Relaxed surfaces of PmB4 (P4/mbm)

Miller indices refer to the conventional cell with roughly a = 7.2 Å, c = 4.1 Å. A slab's termination, or an adsorbate's site, needn't be the most stable one. Unless it was free, the lattice is the bulk crystal's, which may come from another functional.

A (221) slab (128 B and 32 Pm atoms), relaxed in RPBE:
160
Lattice="10.9856 0 0 1.4107 18.1402 0 0 0 24.191" pbc="T T F"
B 3.176 15.315 7.982
B 2.467 16.661 7.985
Pm 5.28 5.684 8.327
Pm 11.446 14.743 8.326
B 5.485 2.922 8.474
B 3.858 3.207 8.5
B 2.43 5.903 8.501
B 3.103 7.412 8.465
B 11.668 11.964 8.475
B 10.04 12.263 8.499
B 8.607 14.986 8.499
B 9.287 16.492 8.487
B 4.453 1.679 8.817
B 1.496 7.259 8.804
B 10.63 10.728 8.802
B 7.68 16.335 8.819
Pm 1.702 1.66 8.904
B 9.859 2.326 8.869
Pm 10.908 4.988 8.91
Pm 7.881 10.715 8.903
B 5.062 11.348 8.862
B 3.185 13.971 8.923
Pm 6.125 14.083 8.894
B 1.369 17.432 8.932
B 7.966 4.989 8.999
B 6.214 8.285 8.991
B 6.865 3.604 9.133
B 2.69 4.317 9.096
B 4.448 8.161 9.131
B 8.865 13.379 9.077
B 2.058 12.633 9.154
B 10.612 17.256 9.162
B 9.964 0.728 9.313
B 8.604 3.335 9.288
B 5.209 9.747 9.276
B 3.817 12.349 9.306
Pm 7.055 0.841 9.397
Pm 2.276 9.884 9.382
B 4.258 0.359 9.917
B 11.24 7.826 9.869
B 10.413 9.388 9.871
B 6.491 16.93 9.921
Pm 8.397 7.33 10.358
Pm 3.663 16.434 10.431
B 0.088 0.051 10.524
B 8.674 4.582 10.543
B 6.902 4.865 10.476
B 5.515 7.484 10.473
B 6.281 9.106 10.532
B 3.891 13.652 10.514
B 2.116 13.922 10.464
B 11.706 16.572 10.467
B 1.847 3.877 10.681
B 8.033 12.937 10.656
B 7.544 3.218 10.824
B 4.511 8.939 10.814
B 2.759 12.276 10.813
B 10.715 18.036 10.821
Pm 4.722 3.301 11.112
Pm 3.004 6.571 11.109
Pm 10.933 12.359 11.112
Pm 9.186 15.661 11.117
B 3.112 0.86 11.168
B 11.034 6.617 11.153
B 9.298 9.904 11.152
B 6.264 15.697 11.169
B 5.761 5.938 11.281
B 11.963 15.014 11.268
B 1.339 0.713 11.442
B 9.928 5.239 11.45
B 7.536 9.768 11.436
B 5.144 14.316 11.428
B 2.083 2.34 11.512
B 0.706 4.935 11.508
B 8.282 11.397 11.497
B 6.908 14.013 11.498
Pm 10.153 2.463 11.643
Pm 5.358 11.524 11.625
B 8.183 0.383 12.104
B 7.336 1.99 12.106
B 3.372 9.46 12.085
B 2.525 11.068 12.087
Pm 11.541 8.987 12.548
Pm 6.76 18.067 12.566
B 2.426 0.053 12.694
B 0.78 6.211 12.741
B 10.002 6.515 12.683
B 8.625 9.111 12.679
B 9.369 10.738 12.749
B 5.211 15.578 12.693
B 3.172 1.683 12.755
B 6.975 15.275 12.763
B 4.947 5.512 12.91
B 11.142 14.577 12.923
B 1.41 1.546 13.039
B 10.66 4.833 13.038
B 7.596 10.59 13.023
B 5.855 13.893 13.022
Pm 7.704 4.88 13.082
Pm 5.986 8.149 13.078
Pm 2.932 13.929 13.074
Pm 12.172 17.232 13.079
B 6.197 2.512 13.377
B 3.164 8.233 13.367
B 1.404 11.555 13.37
B 9.359 17.314 13.378
B 8.861 7.574 13.51
B 4.086 16.654 13.535
B 2.034 6.868 13.648
B 4.427 2.344 13.659
B 5.193 3.967 13.718
B 3.806 6.585 13.715
B 10.62 11.4 13.667
B 11.399 13.018 13.724
B 10.003 15.668 13.727
B 8.228 15.939 13.677
Pm 2.311 4.121 13.833
Pm 8.456 13.156 13.76
B 0.295 2.062 14.32
B 10.454 3.625 14.322
B 6.45 11.091 14.274
B 5.628 12.661 14.27
Pm 8.432 1.567 14.809
Pm 3.653 10.61 14.794
B 5.499 1.704 14.915
B 2.104 8.116 14.903
B 11.73 10.723 14.878
B 8.302 17.241 14.885
B 1.507 12.335 15.029
B 10.061 16.958 15.037
B 6.26 3.289 15.06
B 8.018 7.133 15.095
B 3.843 7.847 15.058
B 3.254 16.212 15.114
B 4.494 3.166 15.2
B 2.742 6.462 15.192
B 5.646 0.103 15.329
Pm 2.827 0.735 15.288
Pm 10.786 6.463 15.281
B 0.849 9.125 15.322
Pm 9.006 9.79 15.287
B 10.75 12.159 15.259
Pm 5.994 15.508 15.297
B 8.934 15.62 15.268
B 0.078 0.722 15.389
B 9.212 4.192 15.387
B 6.255 9.772 15.374
B 4.439 13.256 15.372
B 7.605 4.039 15.726
B 8.278 5.547 15.69
B 6.85 8.244 15.691
B 5.223 8.529 15.717
B 2.832 13.098 15.704
B 3.512 14.605 15.692
B 2.079 17.328 15.692
B 11.437 17.627 15.716
Pm 5.428 5.767 15.864
Pm 11.659 14.848 15.865
B 9.652 12.929 16.206
B 8.943 14.275 16.209

A (221) slab with N added as an adsorbate (128 B, 1 N and 32 Pm atoms), relaxed in RPBE with the first 98 atoms held:
161
Lattice="10.9856 0 0 1.4107 18.1402 0 0 0 24.191" pbc="T T F"
B 3.176 15.315 6.732
B 2.467 16.661 6.735
Pm 5.28 5.684 7.077
Pm 11.446 14.743 7.076
B 5.485 2.922 7.224
B 3.103 7.412 7.215
B 11.668 11.964 7.225
B 10.04 12.263 7.249
B 8.607 14.986 7.249
B 9.287 16.492 7.237
B 3.858 3.207 7.25
B 2.43 5.903 7.251
B 4.453 1.679 7.567
B 9.859 2.326 7.619
B 1.496 7.259 7.554
B 10.63 10.728 7.552
B 5.062 11.348 7.612
Pm 6.125 14.083 7.644
B 7.68 16.335 7.569
Pm 1.702 1.66 7.654
B 7.966 4.989 7.749
Pm 10.908 4.988 7.66
B 6.214 8.285 7.741
Pm 7.881 10.715 7.653
B 3.185 13.971 7.673
B 1.369 17.432 7.682
B 2.69 4.317 7.846
B 8.865 13.379 7.827
B 6.865 3.604 7.883
B 4.448 8.161 7.881
B 2.058 12.633 7.904
B 10.612 17.256 7.912
B 8.604 3.335 8.038
B 5.209 9.747 8.026
B 9.964 0.728 8.063
Pm 7.055 0.841 8.147
Pm 2.276 9.884 8.132
B 3.817 12.349 8.056
B 11.24 7.826 8.619
B 10.413 9.388 8.621
B 4.258 0.359 8.667
B 6.491 16.93 8.671
Pm 8.397 7.33 9.108
B 6.902 4.865 9.226
B 5.515 7.484 9.223
B 2.116 13.922 9.214
Pm 3.663 16.434 9.181
B 11.706 16.572 9.217
B 0.088 0.051 9.274
B 8.674 4.582 9.293
B 6.281 9.106 9.282
B 3.891 13.652 9.264
B 1.847 3.877 9.431
B 8.033 12.937 9.406
B 7.544 3.218 9.574
B 4.511 8.939 9.564
B 2.759 12.276 9.563
B 10.715 18.036 9.571
B 3.112 0.86 9.918
Pm 4.722 3.301 9.862
Pm 3.004 6.571 9.859
B 11.034 6.617 9.903
B 9.298 9.904 9.902
Pm 10.933 12.359 9.862
B 6.264 15.697 9.919
Pm 9.186 15.661 9.867
B 5.761 5.938 10.031
B 11.963 15.014 10.018
B 1.339 0.713 10.192
B 9.928 5.239 10.2
B 7.536 9.768 10.186
B 8.282 11.397 10.247
B 6.908 14.013 10.248
B 5.144 14.316 10.178
B 2.083 2.34 10.262
B 0.706 4.935 10.258
Pm 10.153 2.463 10.393
Pm 5.358 11.524 10.375
B 3.372 9.46 10.835
B 2.525 11.068 10.837
B 8.183 0.383 10.854
B 7.336 1.99 10.856
Pm 11.541 8.987 11.298
Pm 6.76 18.067 11.316
B 2.426 0.053 11.444
B 10.002 6.515 11.433
B 8.625 9.111 11.429
B 5.211 15.578 11.443
B 3.172 1.683 11.505
B 0.78 6.211 11.491
B 9.369 10.738 11.499
B 6.975 15.275 11.513
B 4.947 5.512 11.66
B 11.142 14.577 11.673
B 1.41 1.546 11.789
B 10.66 4.833 11.788
B 7.596 10.59 11.773
B 5.855 13.893 11.772
Pm 7.706 4.882 11.833
Pm 5.984 8.144 11.827
Pm 2.926 13.927 11.825
Pm 12.168 17.231 11.832
B 6.196 2.511 12.127
B 3.166 8.233 12.118
B 1.402 11.555 12.128
B 9.358 17.315 12.135
B 8.861 7.572 12.256
B 4.086 16.656 12.282
B 4.429 2.346 12.406
B 2.035 6.869 12.397
B 10.623 11.391 12.413
B 8.225 15.948 12.422
B 5.194 3.967 12.47
B 3.806 6.586 12.465
B 11.383 13.025 12.498
Pm 8.469 13.161 12.5
B 10.002 15.654 12.501
Pm 2.312 4.123 12.582
B 6.478 11.104 13.05
B 5.654 12.672 13.043
B 0.295 2.067 13.066
B 10.452 3.626 13.071
Pm 3.659 10.605 13.54
Pm 8.434 1.578 13.555
B 11.739 10.714 13.634
B 8.299 17.254 13.64
B 5.5 1.699 13.658
B 2.103 8.115 13.651
B 6.259 3.285 13.811
B 8.013 7.124 13.84
B 3.841 7.848 13.807
B 1.51 12.326 13.792
B 10.057 16.971 13.796
B 4.494 3.164 13.949
B 2.744 6.461 13.942
B 3.249 16.213 13.861
Pm 2.841 0.744 14.043
Pm 10.787 6.461 14.032
Pm 9.001 9.744 14.018
B 10.748 12.119 13.989
Pm 5.964 15.537 14.029
B 8.906 15.641 13.997
B 5.616 0.093 14.08
B 0.08 0.728 14.13
B 9.209 4.188 14.138
B 0.838 9.111 14.074
B 6.258 9.768 14.13
B 4.44 13.258 14.12
B 8.273 5.544 14.44
B 6.844 8.233 14.438
B 3.51 14.605 14.439
B 2.08 17.337 14.443
B 7.605 4.035 14.481
B 5.221 8.53 14.469
B 2.835 13.096 14.464
B 11.439 17.635 14.474
Pm 5.424 5.763 14.613
Pm 11.762 14.91 14.69
B 9.723 12.898 15.029
B 8.962 14.35 15.03
N 9.866 13.895 16.05

A (221) slab with N added as an adsorbate (128 B, 1 N and 32 Pm atoms), relaxed in RPBE with the first 98 atoms held:
161
Lattice="10.9856 0 0 1.4107 18.1402 0 0 0 24.191" pbc="T T F"
B 3.176 15.315 6.732
B 2.467 16.661 6.735
Pm 5.28 5.684 7.077
Pm 11.446 14.743 7.076
B 5.485 2.922 7.224
B 3.103 7.412 7.215
B 11.668 11.964 7.225
B 10.04 12.263 7.249
B 8.607 14.986 7.249
B 9.287 16.492 7.237
B 3.858 3.207 7.25
B 2.43 5.903 7.251
B 4.453 1.679 7.567
B 9.859 2.326 7.619
B 1.496 7.259 7.554
B 10.63 10.728 7.552
B 5.062 11.348 7.612
Pm 6.125 14.083 7.644
B 7.68 16.335 7.569
Pm 1.702 1.66 7.654
B 7.966 4.989 7.749
Pm 10.908 4.988 7.66
B 6.214 8.285 7.741
Pm 7.881 10.715 7.653
B 3.185 13.971 7.673
B 1.369 17.432 7.682
B 2.69 4.317 7.846
B 8.865 13.379 7.827
B 6.865 3.604 7.883
B 4.448 8.161 7.881
B 2.058 12.633 7.904
B 10.612 17.256 7.912
B 8.604 3.335 8.038
B 5.209 9.747 8.026
B 9.964 0.728 8.063
Pm 7.055 0.841 8.147
Pm 2.276 9.884 8.132
B 3.817 12.349 8.056
B 11.24 7.826 8.619
B 10.413 9.388 8.621
B 4.258 0.359 8.667
B 6.491 16.93 8.671
Pm 8.397 7.33 9.108
B 6.902 4.865 9.226
B 5.515 7.484 9.223
B 2.116 13.922 9.214
Pm 3.663 16.434 9.181
B 11.706 16.572 9.217
B 0.088 0.051 9.274
B 8.674 4.582 9.293
B 6.281 9.106 9.282
B 3.891 13.652 9.264
B 1.847 3.877 9.431
B 8.033 12.937 9.406
B 7.544 3.218 9.574
B 4.511 8.939 9.564
B 2.759 12.276 9.563
B 10.715 18.036 9.571
B 3.112 0.86 9.918
Pm 4.722 3.301 9.862
Pm 3.004 6.571 9.859
B 11.034 6.617 9.903
B 9.298 9.904 9.902
Pm 10.933 12.359 9.862
B 6.264 15.697 9.919
Pm 9.186 15.661 9.867
B 5.761 5.938 10.031
B 11.963 15.014 10.018
B 1.339 0.713 10.192
B 9.928 5.239 10.2
B 7.536 9.768 10.186
B 8.282 11.397 10.247
B 6.908 14.013 10.248
B 5.144 14.316 10.178
B 2.083 2.34 10.262
B 0.706 4.935 10.258
Pm 10.153 2.463 10.393
Pm 5.358 11.524 10.375
B 3.372 9.46 10.835
B 2.525 11.068 10.837
B 8.183 0.383 10.854
B 7.336 1.99 10.856
Pm 11.541 8.987 11.298
Pm 6.76 18.067 11.316
B 2.426 0.053 11.444
B 10.002 6.515 11.433
B 8.625 9.111 11.429
B 5.211 15.578 11.443
B 3.172 1.683 11.505
B 0.78 6.211 11.491
B 9.369 10.738 11.499
B 6.975 15.275 11.513
B 4.947 5.512 11.66
B 11.142 14.577 11.673
B 1.41 1.546 11.789
B 10.66 4.833 11.788
B 7.596 10.59 11.773
B 5.855 13.893 11.772
Pm 7.699 4.88 11.825
Pm 5.989 8.148 11.82
Pm 2.939 13.939 11.818
Pm 12.172 17.23 11.829
B 6.193 2.513 12.127
B 3.147 8.25 12.125
B 1.412 11.541 12.124
B 9.36 17.312 12.128
B 8.838 7.564 12.242
B 4.084 16.654 12.285
B 4.426 2.344 12.408
B 2.034 6.878 12.397
B 10.628 11.389 12.426
B 8.229 15.936 12.428
B 5.187 3.968 12.471
B 3.8 6.593 12.466
B 11.407 13.01 12.477
Pm 8.456 13.152 12.514
B 10.003 15.666 12.477
Pm 2.313 4.123 12.595
B 6.439 11.091 13.014
B 5.632 12.662 13.019
B 0.293 2.062 13.069
B 10.447 3.611 13.064
Pm 3.705 10.644 13.549
Pm 8.431 1.563 13.556
B 2.119 8.117 13.624
B 11.763 10.743 13.618
B 8.301 17.242 13.632
B 5.498 1.7 13.662
B 6.259 3.282 13.807
B 7.963 7.101 13.801
B 3.825 7.853 13.819
B 1.516 12.329 13.79
B 10.06 16.957 13.786
B 2.744 6.459 13.934
B 3.256 16.216 13.867
Pm 2.827 0.735 14.037
B 4.494 3.163 13.954
B 10.764 12.165 14.006
Pm 5.997 15.519 14.049
B 8.934 15.619 14.019
B 5.641 0.099 14.077
B 0.08 0.722 14.141
B 9.21 4.191 14.128
B 6.248 9.76 14.108
B 4.442 13.268 14.112
Pm 10.802 6.504 14.16
Pm 9.015 9.772 14.16
B 0.839 9.124 14.29
B 8.263 5.541 14.42
B 6.826 8.225 14.419
B 3.512 14.609 14.436
B 2.08 17.332 14.445
B 7.605 4.027 14.467
B 5.207 8.531 14.469
B 2.838 13.102 14.453
B 11.438 17.627 14.464
Pm 5.44 5.761 14.624
Pm 11.661 14.856 14.62
B 9.665 12.933 14.953
B 8.949 14.276 14.961
N 10.768 8.621 15.098

A (221) slab with N added as an adsorbate (128 B, 1 N and 32 Pm atoms), relaxed in RPBE with the first 98 atoms held:
161
Lattice="10.9856 0 0 1.4107 18.1402 0 0 0 24.191" pbc="T T F"
B 3.176 15.315 6.732
B 2.467 16.661 6.735
Pm 5.28 5.684 7.077
Pm 11.446 14.743 7.076
B 5.485 2.922 7.224
B 3.103 7.412 7.215
B 11.668 11.964 7.225
B 10.04 12.263 7.249
B 8.607 14.986 7.249
B 9.287 16.492 7.237
B 3.858 3.207 7.25
B 2.43 5.903 7.251
B 4.453 1.679 7.567
B 9.859 2.326 7.619
B 1.496 7.259 7.554
B 10.63 10.728 7.552
B 5.062 11.348 7.612
Pm 6.125 14.083 7.644
B 7.68 16.335 7.569
Pm 1.702 1.66 7.654
B 7.966 4.989 7.749
Pm 10.908 4.988 7.66
B 6.214 8.285 7.741
Pm 7.881 10.715 7.653
B 3.185 13.971 7.673
B 1.369 17.432 7.682
B 2.69 4.317 7.846
B 8.865 13.379 7.827
B 6.865 3.604 7.883
B 4.448 8.161 7.881
B 2.058 12.633 7.904
B 10.612 17.256 7.912
B 8.604 3.335 8.038
B 5.209 9.747 8.026
B 9.964 0.728 8.063
Pm 7.055 0.841 8.147
Pm 2.276 9.884 8.132
B 3.817 12.349 8.056
B 11.24 7.826 8.619
B 10.413 9.388 8.621
B 4.258 0.359 8.667
B 6.491 16.93 8.671
Pm 8.397 7.33 9.108
B 6.902 4.865 9.226
B 5.515 7.484 9.223
B 2.116 13.922 9.214
Pm 3.663 16.434 9.181
B 11.706 16.572 9.217
B 0.088 0.051 9.274
B 8.674 4.582 9.293
B 6.281 9.106 9.282
B 3.891 13.652 9.264
B 1.847 3.877 9.431
B 8.033 12.937 9.406
B 7.544 3.218 9.574
B 4.511 8.939 9.564
B 2.759 12.276 9.563
B 10.715 18.036 9.571
B 3.112 0.86 9.918
Pm 4.722 3.301 9.862
Pm 3.004 6.571 9.859
B 11.034 6.617 9.903
B 9.298 9.904 9.902
Pm 10.933 12.359 9.862
B 6.264 15.697 9.919
Pm 9.186 15.661 9.867
B 5.761 5.938 10.031
B 11.963 15.014 10.018
B 1.339 0.713 10.192
B 9.928 5.239 10.2
B 7.536 9.768 10.186
B 8.282 11.397 10.247
B 6.908 14.013 10.248
B 5.144 14.316 10.178
B 2.083 2.34 10.262
B 0.706 4.935 10.258
Pm 10.153 2.463 10.393
Pm 5.358 11.524 10.375
B 3.372 9.46 10.835
B 2.525 11.068 10.837
B 8.183 0.383 10.854
B 7.336 1.99 10.856
Pm 11.541 8.987 11.298
Pm 6.76 18.067 11.316
B 2.426 0.053 11.444
B 10.002 6.515 11.433
B 8.625 9.111 11.429
B 5.211 15.578 11.443
B 3.172 1.683 11.505
B 0.78 6.211 11.491
B 9.369 10.738 11.499
B 6.975 15.275 11.513
B 4.947 5.512 11.66
B 11.142 14.577 11.673
B 1.41 1.546 11.789
B 10.66 4.833 11.788
B 7.596 10.59 11.773
B 5.855 13.893 11.772
Pm 7.705 4.877 11.831
Pm 5.98 8.143 11.826
Pm 2.918 13.924 11.824
Pm 12.167 17.239 11.826
B 6.192 2.517 12.126
B 3.168 8.23 12.119
B 1.403 11.569 12.136
B 9.369 17.324 12.107
B 8.857 7.564 12.25
B 4.086 16.655 12.285
B 4.426 2.346 12.406
B 2.038 6.865 12.395
B 10.635 11.372 12.4
B 8.228 15.952 12.42
B 5.19 3.971 12.469
B 3.809 6.583 12.464
B 11.358 13.021 12.515
B 10.002 15.673 12.474
Pm 2.311 4.12 12.579
Pm 8.474 13.161 12.625
B 6.443 11.09 13.024
B 5.627 12.662 13.034
B 0.301 2.068 13.071
B 10.452 3.626 13.072
Pm 8.425 1.571 13.549
Pm 3.663 10.61 13.548
B 11.758 10.683 13.587
B 8.305 17.284 13.586
B 5.493 1.715 13.669
B 2.109 8.102 13.657
B 6.257 3.291 13.81
B 8.003 7.117 13.831
B 3.843 7.841 13.807
B 1.487 12.316 13.819
B 10.056 16.992 13.766
B 4.489 3.172 13.947
B 2.748 6.452 13.937
B 3.227 16.205 13.856
Pm 2.823 0.735 14.036
Pm 10.788 6.454 14.031
B 10.748 12.036 14.002
B 8.927 15.675 14.024
B 5.654 0.121 14.074
B 0.075 0.731 14.134
B 9.207 4.186 14.134
B 0.846 9.092 14.069
B 6.247 9.763 14.121
Pm 9.01 9.764 14.052
B 4.413 13.253 14.115
Pm 6.034 15.496 14.092
B 8.271 5.541 14.439
B 6.842 8.232 14.436
B 3.486 14.606 14.436
B 2.06 17.325 14.441
B 7.602 4.034 14.482
B 5.217 8.527 14.475
B 2.812 13.096 14.477
B 11.425 17.652 14.466
Pm 5.442 5.772 14.618
Pm 11.652 14.919 14.624
N 9.625 12.013 14.963
B 8.533 14.596 15.141
B 9.115 13.197 15.38
